Relaxed surfaces of MgIn5S8 (R-3m)

Miller indices refer to the conventional cell with roughly a = 7.7 Å, c = 18.8 Å. A slab's termination, or an adsorbate's site, needn't be the most stable one. Unless it was free, the lattice is the bulk crystal's, which may come from another functional.

A (10-11) slab (20 In, 4 Mg and 32 S atoms), relaxed in r2SCAN:
56
Lattice="7.7305 0 0 -0.0714 13.3481 0 0 0 26.915" pbc="T T F"
In 2.004 12.112 6.777
S 5.9 3.48 8.701
S 7.628 6.519 8.722
S 4.034 6.577 8.675
S 1.987 10.128 8.845
S 0.126 13.217 8.77
S 3.746 13.172 8.823
In 5.844 1.13 8.932
S 1.985 3.273 8.987
In 1.934 7.704 8.979
S 5.819 9.992 9.019
In 3.918 4.396 10.109
In 5.855 7.753 10.135
Mg 0.07 4.413 10.191
In 2.012 1.128 10.269
In -0.026 11.03 10.293
Mg 3.922 11.04 10.319
S 5.828 5.523 11.583
S 1.931 12.203 11.637
S 0.135 2.266 11.843
S 1.962 5.437 11.82
S 3.86 2.245 11.881
S 3.973 8.905 11.867
S 7.671 8.883 11.921
S 5.785 12.079 11.89
In 5.9 1.057 12.824
In 2.004 7.716 12.875
In 1.962 3.374 13.43
In 5.769 9.933 13.485
In 5.726 5.591 14.04
In 1.831 12.251 14.091
S 1.946 1.228 15.025
S 0.06 4.424 14.994
S 3.757 4.402 15.048
S 3.87 11.063 15.034
S 5.768 7.87 15.095
S 7.596 11.041 15.072
S 5.799 1.104 15.278
S 1.902 7.784 15.332
In 0.026 2.277 16.622
Mg 3.809 2.267 16.596
In 5.718 12.18 16.646
Mg 7.66 8.894 16.724
In 1.876 5.555 16.78
In 3.813 8.911 16.806
S 1.911 3.315 17.896
In 5.796 5.603 17.936
S 5.745 10.034 17.928
In 1.887 12.177 17.983
S 3.984 0.135 18.092
S 7.605 0.091 18.145
S 5.743 3.179 18.07
S 3.697 6.73 18.24
S 0.102 6.788 18.193
S 1.83 9.827 18.214
In 5.727 1.195 20.138

A (10-11) slab (10 In, 2 Mg and 16 S atoms), relaxed in r2SCAN with the first 11 atoms held:
28
Lattice="7.6947 0 0 -3.8474 6.7051 0 0 0 26.14" pbc="T T F"
S 0 2.291 11.718
S 3.847 2.143 11.841
S -1.78 5.682 11.819
S 1.78 5.682 11.819
In 3.847 4.539 12.682
In 3.847 0.041 13.458
In 0 2.248 14.233
S 2.067 1.105 15.096
S 5.628 1.105 15.096
S 0 4.645 15.074
S 3.847 4.496 15.197
In 0 2.361 6.739
S 0 0.211 8.719
S -1.74 3.349 8.776
S 1.74 3.349 8.776
In 3.847 4.492 8.885
S 3.847 0.09 8.962
In 1.957 1.138 10.294
In 5.738 1.138 10.294
Mg 0 4.589 10.288
Mg 3.847 2.255 16.704
In -1.908 5.606 16.815
In 1.908 5.606 16.815
S 3.847 0.05 17.944
In 0 2.323 17.997
S 2.104 3.431 18.143
S 5.591 3.431 18.143
S 3.847 6.611 18.186

A (0001) slab (10 In, 2 Mg and 16 S atoms), relaxed in r2SCAN with the first 11 atoms held:
28
Lattice="7.6947 0 0 -3.8474 6.6638 0 0 0 26.1691" pbc="T T F"
S 0 0 11.78
S -1.78 3.415 11.88
S 1.78 3.415 11.88
S 0 6.498 11.88
In 3.847 2.221 12.673
Mg 0 4.443 13.496
In 0 0 14.32
S 0 2.387 15.113
S -1.78 5.47 15.113
S 1.78 5.47 15.113
S 3.847 2.221 15.212
In 3.847 2.221 7.219
Mg 0 0 7.898
S 1.87 1.079 8.845
S 5.825 1.079 8.845
S 3.847 4.505 8.845
S 0 4.443 8.938
In 0 2.269 10.294
In -1.882 5.529 10.294
In 1.882 5.529 10.294
In -1.902 3.344 16.745
In 1.902 3.344 16.745
In 0 6.639 16.745
In 0 0 17.975
S 0 4.443 18.043
S 2.072 1.196 18.212
S 5.623 1.196 18.212
S 3.847 4.272 18.212

A (11-23) slab (40 In, 8 Mg and 64 S atoms), relaxed in r2SCAN:
112
Lattice="13.3276 0 0 -4.4425 14.8089 0 0 0 27.4889" pbc="T T F"
In 0.211 10.021 6.967
In 6.775 12.18 7.559
S 1.282 0.383 7.68
S -0.175 4.095 7.816
S -2.049 11.48 7.833
S 4.088 11.48 7.872
S 6.305 4.096 7.969
S -1.316 7.878 7.958
S 7.543 0.449 8.24
S 5.318 7.734 8.311
In -0.134 1.911 8.903
Mg 2.442 12.893 9.029
In 5.627 1.877 9.14
Mg 4.453 5.469 9.144
In 3.572 9.397 9.052
In 10.473 9.502 9.061
In 8.289 4.575 9.198
In -0.12 6.072 9.233
In -2.209 13.559 9.166
S 3.428 3.139 9.505
S 6.943 14.654 9.508
S 8.106 10.292 9.637
S 1.292 10.558 9.584
S 10.095 3.111 9.703
S 2.298 6.856 9.705
S 8.898 6.876 9.726
S 0.208 14.24 9.688
In 9.11 0.799 10.14
In 6.764 8.222 10.295
S 3.417 13.392 11.293
S 6.782 2.042 11.422
S 0.026 2.147 11.415
S 5.531 5.926 11.386
S 4.549 9.384 11.437
S -3.363 13.138 11.408
S -1.228 5.751 11.518
S -2.256 9.458 11.517
In 2.436 2.771 11.697
In 0.164 10.091 11.69
In 7.802 14.529 11.895
Mg 11.081 3.453 12.04
Mg 8.868 10.829 12.009
In 3.292 7.097 12.114
In 9.94 7.087 12.109
In 1.187 14.529 12.077
S 10.158 1.131 12.62
In 4.465 11.595 12.628
S 7.867 8.524 12.747
In 6.564 4.147 12.767
S 6.864 12.239 12.862
S 3.499 0.956 13.049
S 8.991 4.784 12.97
S 0.06 12.304 12.979
S 2.253 4.884 13.1
S 1.223 8.326 13.106
In -2.198 13.536 13.694
In -0.023 6.086 13.795
S 12.05 3.857 14.44
S 9.883 11.297 14.383
S 8.854 14.738 14.388
S 6.558 0.029 14.519
S 11.046 7.319 14.51
S 4.243 7.384 14.627
In 8.985 0.666 14.722
S 3.239 11.099 14.742
S 5.391 3.683 14.869
In 6.641 8.027 14.861
Mg 4.468 1.361 15.449
In 9.919 5.094 15.412
In 1.166 12.535 15.38
In 7.814 12.525 15.375
Mg 2.238 8.793 15.48
In 3.304 5.093 15.594
In -0.214 2.042 15.791
In -2.385 9.531 15.799
S 0.035 10.164 15.972
S -0.994 13.871 15.971
S 2.195 2.667 16.074
S 8.767 2.771 16.067
S 1.142 6.485 16.081
S 6.558 10.239 16.052
S 5.576 13.696 16.103
S 7.689 6.23 16.196
In 4.342 11.401 17.194
In 6.439 4.015 17.348
S 5.454 1.703 17.786
S 10.898 5.383 17.801
S 2.208 12.746 17.763
S 8.808 12.767 17.783
S 9.814 9.064 17.904
S 3 9.33 17.852
S 12.121 1.674 17.983
S 4.163 4.968 17.981
In 7.26 0.239 18.291
In 9.922 2.937 18.348
In -0.012 6.063 18.323
In -2.101 13.551 18.255
Mg 6.653 14.154 18.345
In 0.633 10.121 18.428
In 7.535 10.226 18.436
Mg 8.665 6.729 18.459
In 2.355 2.902 18.586
S 8.006 4.364 19.249
S 5.788 11.888 19.178
S 9.244 0.717 19.52
S -0.905 11.745 19.531
S 7.019 8.143 19.617
S 2.396 0.718 19.673
S -0.172 8.143 19.655
S 0.939 4.43 19.809
In 4.331 7.443 19.93
In -2.432 9.601 20.522

A (01-12) slab (10 In, 2 Mg and 16 S atoms), relaxed in r2SCAN with the first 14 atoms held:
28
Lattice="7.6947 0 0 0 7.7305 0 0 0 23.9803" pbc="T T F"
In 0 1.95 9.859
S 3.847 4.042 11.126
In 1.924 5.851 11.241
In 5.771 5.851 11.241
S 3.847 7.674 11.164
S 0 4.029 11.318
S 0 7.66 11.357
In 3.847 2.022 12.624
S 1.78 5.888 13.88
S 5.914 5.888 13.88
Mg 0 0.071 13.968
In 0 3.937 13.968
S 1.78 1.985 14.056
S 5.914 1.985 14.056
In 0 6.828 7.033
S 2.051 1.984 8.357
S 5.644 1.984 8.357
S 2.116 5.876 8.625
S 5.578 5.876 8.625
In 3.847 0.13 8.685
Mg 3.847 3.854 8.683
In 3.847 5.816 15.505
In 1.865 1.977 16.572
In 5.83 1.977 16.572
S 0 3.812 16.555
S 0 0.262 16.654
S 3.847 0.21 16.851
S 3.847 3.704 16.918
